Relaxed structures: K2Ag2TiS4

In K2Ag2TiS4, a fraction x of the Ag atoms was replaced by Li. Every composition used one cell of 18 atoms with 4 of these sites, and the atoms and the lattice relaxed.

K2Ag2TiS4 (P1), relaxed in LDA (GPAW):
18
Lattice="2.9344 -6.4023 0.0109 5.8289 -0.0332 5.604 -5.6802 0.0724 5.4468" pbc="T T T"
Ti 2.89 -6.338 0.048
S 1.423 -1.34 1.196
S 1.702 -4.974 1.352
Ag 5.377 -6.143 2.765
K 1.633 -3.121 4.121
S -1.464 -1.461 4.218
S 4.623 -1.194 4.246
S -1.184 -5.074 4.299
S 4.319 -4.646 4.298
Ag 5.87 -6.266 5.502
Ti -2.641 -0.036 5.474
Ag 0.225 -0.146 5.552
S 1.49 -5.124 6.796
S 1.618 -1.741 6.85
K 4.325 -3.305 7
K -1.189 -3.031 7.014
Ag 2.88 -0.216 8.259
K 1.458 -3.205 9.592

K4LiAg3Ti2S8 (P1), relaxed in PBEsol (VASP):
18
Lattice="2.9355 -6.4807 -0.0305 5.8811 0.0233 5.707 -5.7791 0.0634 5.5998" pbc="T T T"
Ti 2.856 -6.409 0.018
S 1.434 -1.285 1.24
S 1.58 -5.108 1.284
Ag 5.595 -6.255 2.843
K 1.723 -3.186 4.207
S -1.301 -5.168 4.391
S 4.463 -4.782 4.375
S -1.564 -1.458 4.36
S 4.542 -1.075 4.39
Ag 0.183 -0.083 5.576
Ti -2.734 -0.021 5.623
Li 5.779 -6.358 5.658
S 1.437 -5.159 6.854
S 1.649 -1.601 6.919
K 4.319 -3.327 7.089
K -1.173 -3.072 7.19
Ag 2.876 -0.164 8.444
K 1.402 -3.143 9.772

K2LiAgTiS4 (P1), relaxed in PBEsol (VASP):
18
Lattice="2.9495 -6.5123 0.0013 5.8552 -0.027 5.7513 -5.7423 0.0651 5.6338" pbc="T T T"
S 1.686 -5.072 1.349
S 1.408 -1.247 1.255
Li 5.562 -6.343 3.009
S 4.402 -4.814 4.306
S -1.574 -1.415 4.332
S -1.214 -5.245 4.421
K 1.706 -3.231 4.363
S 4.583 -1.134 4.353
Ag 5.832 -6.358 5.712
Ag 0.161 -0.111 5.666
Ti -2.72 -0.047 5.667
Ti 8.716 -6.451 5.772
S 1.411 -5.319 7.056
K 4.291 -3.401 7.09
S 1.657 -1.655 7.08
K -1.14 -3.133 7.196
Li 2.932 -0.21 8.405
K 1.405 -3.194 9.871

K2LiAgTiS4 (P1), relaxed in LDA (GPAW):
18
Lattice="2.8836 -6.325 0.0195 5.7505 -0.03 5.6198 -5.6425 0.0346 5.5077" pbc="T T T"
S 1.391 -1.265 1.237
S 1.63 -4.895 1.374
Li 5.454 -6.197 2.958
S 4.293 -4.657 4.206
K 1.624 -3.14 4.241
S -1.521 -1.427 4.203
S 4.492 -1.144 4.233
S -1.215 -5.076 4.33
Ti -2.665 -0.07 5.539
Ag 0.158 -0.117 5.531
Ag 5.714 -6.176 5.602
Ti 8.546 -6.274 5.665
S 1.385 -5.156 6.941
S 1.613 -1.642 6.939
K 4.231 -3.305 6.967
K -1.151 -3.056 7.041
Li 2.888 -0.195 8.22
K 1.394 -3.16 9.645

K4Li3AgTi2S8 (P1), relaxed in PBEsol (VASP):
18
Lattice="2.9656 -6.4787 -0.0221 5.8804 -0.0108 5.7174 -5.7708 0.087 5.6024" pbc="T T T"
S 1.695 -5.034 1.325
S 1.405 -1.235 1.273
Li 5.633 -6.293 2.978
S 4.409 -4.838 4.3
K 1.729 -3.217 4.298
S -1.564 -1.343 4.328
S 4.615 -1.118 4.33
S -1.233 -5.182 4.375
Li 0.247 -0.064 5.614
Ti -2.76 -0.03 5.635
Ti 8.753 -6.395 5.726
Ag 5.856 -6.327 5.672
S 1.471 -5.329 6.951
K 4.27 -3.322 7.031
S 1.605 -1.584 6.986
K -1.141 -3.105 7.165
Li 2.896 -0.197 8.356
K 1.386 -3.147 9.79

K2Li2TiS4 (P1), relaxed in PBEsol (VASP) (doubtful: two programs disagree under PBEsol):
18
Lattice="2.95 -6.4388 -0.0419 5.8633 0.0115 5.7212 -5.74 0.1032 5.5911" pbc="T T T"
S 1.582 -5.029 1.252
S 1.385 -1.226 1.288
Li 5.637 -6.249 2.967
S -1.237 -5.13 4.347
S 4.473 -4.837 4.337
K 1.785 -3.218 4.281
S -1.559 -1.331 4.323
S 4.513 -1.043 4.391
Ti -2.75 -0.016 5.629
Li 0.261 -0.049 5.586
Li 5.781 -6.282 5.652
Ti 8.705 -6.326 5.723
S 1.475 -5.276 6.914
S 1.66 -1.487 6.923
K 4.269 -3.301 7.036
K -1.087 -3.05 7.178
Li 2.924 -0.165 8.344
K 1.384 -3.052 9.737

K2Li2TiS4 (P1), relaxed in LDA (GPAW):
18
Lattice="2.8729 -6.2528 -0.0216 5.7472 0.011 5.5899 -5.6326 0.0642 5.4692" pbc="T T T"
S 1.508 -4.85 1.277
S 1.376 -1.235 1.276
Li 5.529 -6.089 2.919
S 4.354 -4.675 4.236
K 1.693 -3.125 4.161
S -1.499 -1.349 4.194
S -1.244 -4.974 4.266
S 4.417 -1.052 4.282
Li 0.252 -0.063 5.44
Li 5.637 -6.106 5.547
Ti -2.68 -0.045 5.503
Ti 8.511 -6.146 5.629
S 1.456 -5.119 6.796
S 1.602 -1.482 6.777
K 4.19 -3.217 6.915
K -1.103 -2.98 7.037
Li 2.849 -0.162 8.163
K 1.365 -3.021 9.511
